Relaxed point defects in AsTeS2 (P1)

Each is one defect in a periodic cell, named by the atoms that it adds and removes. Nearby atoms may have rearranged, and its site needn't be the most stable one. Unless it was free, the lattice is the bulk crystal's, which may come from another functional.

N in place of one S atom (As12NS23Te12, atomic moments summing to 0.5 μB), loosely relaxed in r2SCAN+rVV10:
48
Lattice="1.1081 -11.8204 -0.385 -6.6301 -5.2028 8.4422 -6.2851 -5.5271 -8.5447" pbc="T T T"
S -6.448 -16.667 -7.391
S -6.722 -10.794 -7.114
Te -5.141 -16.841 -5.392
Te -5.186 -10.818 -5.268
Te -5.423 -13.536 -4.828
Te -6.552 -7.784 -4.791
S -2.435 -14.489 -3.024
S -3.221 -8.173 -2.886
S -6.659 -13.382 -2.764
S -7.795 -7.97 -2.752
S -9.043 -17.065 -2.051
S -0.393 -11.958 -1.985
S -0.892 -5.962 -1.749
S -9.481 -11.229 -1.635
S -5.476 -5.717 -1.58
As -9.907 -19.12 -1.517
As -1.645 -8.081 -1.242
As -5.388 -14.055 -0.997
As -6.312 -7.766 -1.021
As -2.118 -2.262 -0.952
As -10.395 -13.184 -0.912
N -3.993 -12.83 -0.697
As -4.005 -10.949 -0.734
As -11.597 -22.266 -0.637
As -7.354 -16.89 -0.514
As -12.015 -16.45 -0.461
As -7.552 -11.169 -0.386
As -3.791 -5.455 -0.05
S -11.502 -18.617 0.06
S -2.738 -13.59 0.134
S -7.161 -13.32 0.297
S -3.151 -7.609 0.396
S -7.997 -7.228 0.426
S -12.062 -12.508 0.484
S -8.801 -16.516 1.195
S -4.944 -10.501 1.261
S -8.864 -10.545 1.363
S -5.218 -5.258 1.698
Te -3.397 -11.221 2.974
Te -7.527 -16.787 3.224
Te -3.93 -13.887 3.343
Te -7.736 -10.895 3.454
Te -8.517 -13.555 3.565
Te -3.803 -5.312 3.651
Te -8.863 -7.753 3.782
Te -3.962 -8.037 4.039
S -5.195 -13.743 5.386
S -5.511 -7.979 5.857

N in place of one S atom (As12NS23Te12, charge -1), loosely relaxed in r2SCAN+rVV10:
48
Lattice="1.1081 -11.8204 -0.385 -6.6301 -5.2028 8.4422 -6.2851 -5.5271 -8.5447" pbc="T T T"
As -5.706 -11.422 -8.626
S -5.32 -16.789 -7.872
S -5.531 -8.327 -7.556
S -7.153 -11.547 -6.873
Te -5.678 -5.425 -5.283
Te -6.895 -7.898 -5.166
Te -5.79 -11.715 -4.873
Te -6.432 -14.3 -4.016
S -8.282 -7.255 -3.073
S -2.523 -14.512 -2.97
S -3.553 -8.271 -2.703
N -7.215 -13.871 -2.148
S -4.858 -11.636 -1.874
S -8.447 -10.985 -1.788
S -9.267 -16.796 -1.746
S -5.93 -5.314 -1.712
As -10.052 -18.94 -1.626
S -1.24 -5.99 -1.543
As -8.845 -13.221 -1.409
As -6.804 -7.437 -1.429
As -5.687 -13.678 -1.081
As -2.782 -11.528 -0.9
As -2.161 -7.959 -0.909
As -2.017 -2.659 -0.936
As -11.921 -11.742 -0.328
As -7.583 -16.724 -0.228
As -4.294 -5.118 -0.147
S -11.674 -18.777 -0.026
S -2.447 -13.503 0.116
As -7.281 -10.686 0.156
S -3.979 -7.316 0.34
S -8.207 -7.121 0.396
S -6.729 -12.838 0.765
S -3.635 -10.45 0.964
S -9.144 -10.607 1.448
S -9.008 -16.439 1.508
S -5.675 -4.764 1.656
Te -2.52 -11.229 2.94
Te -4.002 -13.515 3.242
Te -3.774 -7.704 3.355
Te -7.666 -16.83 3.477
Te -4.085 -4.931 3.455
Te -8.142 -10.903 3.629
Te -9.178 -7.79 3.724
Te -8.833 -13.627 3.761
S -5.264 -13.077 5.24
S -4.208 -8.133 5.696
S -7.426 -6.187 6.665

Hf in place of one Te atom (As12HfS24Te11), loosely relaxed in r2SCAN+rVV10:
48
Lattice="1.1081 -11.8204 -0.385 -6.6301 -5.2028 8.4422 -6.2851 -5.5271 -8.5447" pbc="T T T"
S -6.88 -11.783 -7.109
S -5.187 -17.186 -6.346
Te -5.974 -8.468 -5.217
Te -5.618 -11.209 -5.121
Te -2.436 -13.351 -4.75
Te -6.295 -15.206 -4.685
Hf -4.621 -4.203 -4.454
S -7.583 -7.868 -3.481
S -2.468 -9.254 -2.98
S -7.366 -13.937 -2.764
S -3.065 -14.105 -2.55
S -5.235 -5.458 -2.211
S -8.938 -17.482 -2.041
As -5.98 -7.722 -1.937
S -9.695 -10.875 -1.809
As -10.557 -13.018 -1.731
S -5.335 -11.33 -1.576
As -9.543 -19.538 -1.279
S -0.413 -11.874 -1.178
As -1.425 -8.565 -1.077
As -6.086 -13.457 -1.015
As -7.089 -17.052 -0.792
As -3.359 -5.543 -0.794
As -1.446 -13.832 -0.728
As -11.872 -16.969 -0.219
As -8.256 -10.75 -0.089
S -3.352 -7.658 -0.08
S -7.253 -7.308 -0.113
As -3.745 -11.001 0.026
S -11.752 -12.873 0.21
As -12.397 -10.706 0.211
S -11.079 -19.046 0.33
S -7.967 -12.923 0.329
S -3.123 -13.142 0.602
S -4.671 -4.683 0.904
S -8.154 -17.026 1.201
S -5.273 -10.843 1.696
S -9.485 -9.516 2.04
Te -6.47 -15.759 2.483
Te -3.588 -5.287 2.957
Te -8.052 -13.678 3.405
Te -4.915 -7.656 3.384
Te -3.763 -13.908 3.6
Te -3.925 -11.098 3.685
Te -8.536 -10.384 4.113
S -6.019 -7.068 5.436
S -4.814 -14.477 5.677
S -7.002 -11.918 6.581

Hf in place of one Te atom (As12HfS24Te11, charge -2), relaxed in r2SCAN+rVV10:
48
Lattice="1.1081 -11.8204 -0.385 -6.6301 -5.2028 8.4422 -6.2851 -5.5271 -8.5447" pbc="T T T"
S -6.518 -11.19 -7.068
S -4.968 -16.695 -6.82
Te -6.231 -14.325 -4.969
Te -5.416 -11.622 -5.005
Te -7.079 -6.7 -4.673
Te -2.672 -5.565 -3.964
Hf -5.262 -4.603 -3.962
S -3.057 -14.138 -3.147
S -2.682 -8.398 -3.023
S -8.129 -8.258 -2.881
S -7.333 -14.249 -2.834
S -9.293 -11.247 -2.026
S -8.78 -17.273 -1.909
S -5.29 -11.68 -1.765
S -0.503 -11.733 -1.732
S -5.734 -5.501 -1.736
As -10.156 -13.332 -1.481
As -9.5 -19.376 -1.428
As -1.252 -13.626 -1.277
As -5.803 -13.954 -1.11
As -6.801 -8.521 -1.121
As -1.469 -8.005 -1.096
As -3.824 -5.191 -0.57
As -7.176 -17.024 -0.271
As -11.635 -16.716 -0.309
As -3.617 -11.113 -0.339
As -7.835 -10.82 -0.336
S -3.356 -7.368 0.022
S -11.172 -18.874 0.136
As -11.406 -10.619 0.218
S -7.425 -13.805 0.309
S -2.929 -13.181 0.296
S -11.388 -12.901 0.38
S -7.855 -7.406 0.595
S -9.425 -10.158 1.196
S -5.065 -4.695 1.305
S -5.012 -10.723 1.449
S -8.686 -16.912 1.459
Te -3.688 -5.106 3.228
Te -7.293 -16.325 3.325
Te -3.541 -10.985 3.349
Te -3.748 -13.761 3.363
Te -7.887 -13.634 3.398
Te -4.518 -7.739 3.49
Te -9.686 -8.088 3.592
S -4.826 -14.003 5.495
S -5.645 -7.566 5.61
S -7.076 -11.272 6.742

Sb in place of one Te atom (As12S24SbTe11, charge -1), relaxed in r2SCAN+rVV10:
48
Lattice="1.1081 -11.8204 -0.385 -6.6301 -5.2028 8.4422 -6.2851 -5.5271 -8.5447" pbc="T T T"
S -6.318 -16.895 -7.222
S -6.719 -11.097 -7.072
Te -5.082 -16.595 -5.152
Sb -6.538 -14.038 -5.124
Te -5.549 -11.293 -4.949
Te -6.194 -8.042 -4.763
S -2.448 -14.158 -3.078
S -7.39 -14.069 -2.794
S -3.093 -8.283 -2.762
S -7.647 -8.032 -2.829
S -9.021 -17.163 -2.007
S -0.13 -11.917 -1.878
S -5.048 -11.666 -1.904
S -9.57 -11.17 -1.682
S -0.676 -6.08 -1.7
S -5.444 -5.603 -1.662
As -9.759 -19.265 -1.442
As -5.831 -13.724 -1.208
As -10.348 -13.25 -1.076
As -1.551 -8.109 -1.094
As -6.244 -7.702 -1.105
As -2.081 -2.159 -0.962
As -3.219 -11.368 -0.561
As -7.308 -16.862 -0.534
As -11.875 -16.597 -0.292
As -7.836 -10.907 -0.222
As -3.698 -5.382 -0.209
As -12.517 -10.559 -0.008
S -2.696 -13.489 0.087
S -11.301 -18.779 0.165
S -7.326 -13.05 0.404
S -3.218 -7.53 0.366
S -7.886 -7.188 0.426
S -11.952 -12.742 0.473
S -8.695 -16.399 1.223
S -4.508 -10.81 1.235
S -9.229 -10.451 1.519
S -5.098 -4.99 1.537
Te -7.316 -16.676 3.175
Te -3.192 -11.23 3.201
Te -3.772 -13.926 3.427
Te -7.898 -10.813 3.493
Te -3.763 -5.294 3.52
Te -8.464 -13.526 3.639
Te -4.284 -8.001 3.786
Te -8.844 -7.583 3.755
S -5.055 -13.899 5.46
S -5.602 -7.951 5.795

Sb in place of one Te atom (As12S24SbTe11, charge +1), loosely relaxed in r2SCAN+rVV10:
48
Lattice="1.1081 -11.8204 -0.385 -6.6301 -5.2028 8.4422 -6.2851 -5.5271 -8.5447" pbc="T T T"
S -5.857 -7.486 -8.14
S -6.413 -16.596 -7.227
S -6.555 -11.523 -6.726
Te -6.099 -5.283 -4.973
Te -5.028 -11.034 -4.905
Te -6.582 -8.012 -4.812
Sb -4.817 -13.849 -4.69
S -2.706 -14.314 -3.318
S -6.54 -14.127 -2.985
S -2.999 -8.308 -2.753
S -7.771 -8.009 -2.74
S -9.026 -17.116 -2
S -0.406 -11.687 -2.033
S -9.884 -11.231 -1.764
S -4.776 -11.413 -1.707
S -5.414 -5.734 -1.708
S -0.605 -6.111 -1.558
As -9.673 -19.274 -1.486
As -10.711 -13.255 -1.098
As -6.227 -7.772 -1.066
As -2.153 -1.979 -1.082
As -5.553 -13.47 -1.046
As -1.502 -8.137 -1.032
As -7.229 -16.862 -0.594
As -11.668 -22.246 -0.531
As -8.056 -10.94 -0.405
As -3.105 -11.197 -0.172
As -3.686 -5.436 -0.234
As -11.837 -16.694 -0.128
S -7.482 -13.062 0.105
S -11.173 -18.855 0.176
S -2.512 -13.446 0.162
S -3.171 -7.555 0.433
S -7.88 -7.196 0.432
S -8.599 -16.311 1.133
S -4.629 -10.981 1.441
S -9.416 -10.624 1.402
S -5.12 -4.967 1.46
Te -7.3 -16.694 3.112
Te -7.974 -10.822 3.328
Te -3.747 -13.967 3.485
Te -3.355 -11.197 3.496
Te -3.937 -5.318 3.524
Te -8.943 -7.587 3.56
Te -8.329 -13.539 3.678
Te -4.507 -8.054 3.713
S -5.029 -13.984 5.515
S -5.857 -8.006 5.7

Sb in place of one Te atom (As12S24SbTe11, atomic moments summing to 0.5 μB), relaxed in r2SCAN+rVV10:
48
Lattice="1.1081 -11.8204 -0.385 -6.6301 -5.2028 8.4422 -6.2851 -5.5271 -8.5447" pbc="T T T"
S -6.254 -16.833 -7.315
S -6.567 -11.097 -7.05
Te -4.957 -16.982 -5.294
Sb -6.388 -14 -4.995
Te -5.333 -11.365 -4.98
Te -6.314 -7.977 -4.698
S -2.583 -14.131 -3.086
S -7.715 -8.008 -2.757
S -7.324 -14.061 -2.741
S -3.096 -8.323 -2.728
S -8.986 -17.182 -2.038
S -0.192 -11.916 -1.973
S -5.033 -11.614 -1.85
S -9.545 -11.245 -1.7
S -0.696 -6.089 -1.69
S -5.485 -5.63 -1.657
As -9.736 -19.287 -1.489
As -5.775 -13.663 -1.121
As -10.342 -13.304 -1.087
As -1.567 -8.104 -1.053
As -6.255 -7.705 -1.034
As -2.161 -2.149 -1.026
As -7.314 -16.857 -0.52
As -3.202 -11.309 -0.504
As -11.82 -16.633 -0.369
As -7.867 -10.908 -0.184
As -12.521 -10.605 -0.168
As -3.723 -5.36 -0.221
S -11.273 -18.794 0.126
S -2.665 -13.43 0.129
S -7.317 -13.038 0.446
S -12.019 -12.767 0.39
S -3.217 -7.483 0.413
S -7.905 -7.184 0.47
S -8.733 -16.376 1.194
S -4.529 -10.776 1.269
S -9.313 -10.492 1.514
S -5.123 -4.926 1.517
Te -7.386 -16.68 3.164
Te -3.259 -11.168 3.27
Te -3.794 -13.902 3.393
Te -8.001 -10.787 3.513
Te -3.834 -5.255 3.518
Te -8.464 -13.528 3.671
Te -4.347 -7.992 3.707
Te -8.98 -7.588 3.745
S -5.052 -13.896 5.44
S -5.58 -7.99 5.768

Sb in place of one Te atom (As12S24SbTe11, charge +2, atomic moments summing to 0.6 μB), loosely relaxed in r2SCAN+rVV10:
48
Lattice="1.1081 -11.8204 -0.385 -6.6301 -5.2028 8.4422 -6.2851 -5.5271 -8.5447" pbc="T T T"
S -6.322 -16.282 -7.47
S -6.72 -10.836 -7.096
Sb -6.382 -17.112 -5.191
Te -5.36 -11.114 -5.132
Te -6.965 -8.023 -4.946
Te -5.746 -13.823 -4.788
S -2.495 -14.373 -2.914
S -7.133 -13.785 -2.836
S -3.183 -8.334 -2.804
S -7.874 -7.99 -2.698
S -9.02 -17.081 -1.933
S -4.757 -11.609 -1.765
S -0.855 -5.993 -1.752
S -9.642 -11.242 -1.688
S -5.419 -5.68 -1.737
As -9.834 -19.148 -1.337
As -5.596 -13.626 -1.158
As -1.628 -8.055 -1.128
As -6.209 -7.746 -1.145
As -1.959 -2.321 -0.95
As -10.466 -13.204 -0.898
As -11.504 -22.284 -0.608
As -7.185 -16.887 -0.551
As -2.847 -11.401 -0.496
As -11.982 -16.446 -0.425
As -7.781 -10.957 -0.36
As -3.766 -5.379 -0.167
S -11.44 -18.568 0.17
S -2.408 -13.502 0.229
S -7.216 -13.026 0.354
S -3.228 -7.512 0.399
S -7.816 -7.206 0.412
S -12.081 -12.484 0.613
S -8.583 -16.483 1.215
S -4.064 -10.73 1.346
S -9.081 -10.476 1.465
S -5.2 -5.055 1.587
Te -7.332 -16.809 3.229
Te -3.148 -11.439 3.447
Te -7.8 -10.895 3.441
Te -3.899 -14.136 3.514
Te -8.646 -13.585 3.566
Te -3.88 -5.443 3.563
Te -9.175 -7.714 3.78
Te -4.358 -8.137 3.928
S -5.123 -13.821 5.548
S -5.666 -8.089 5.937
S -6.786 -17.282 6.364
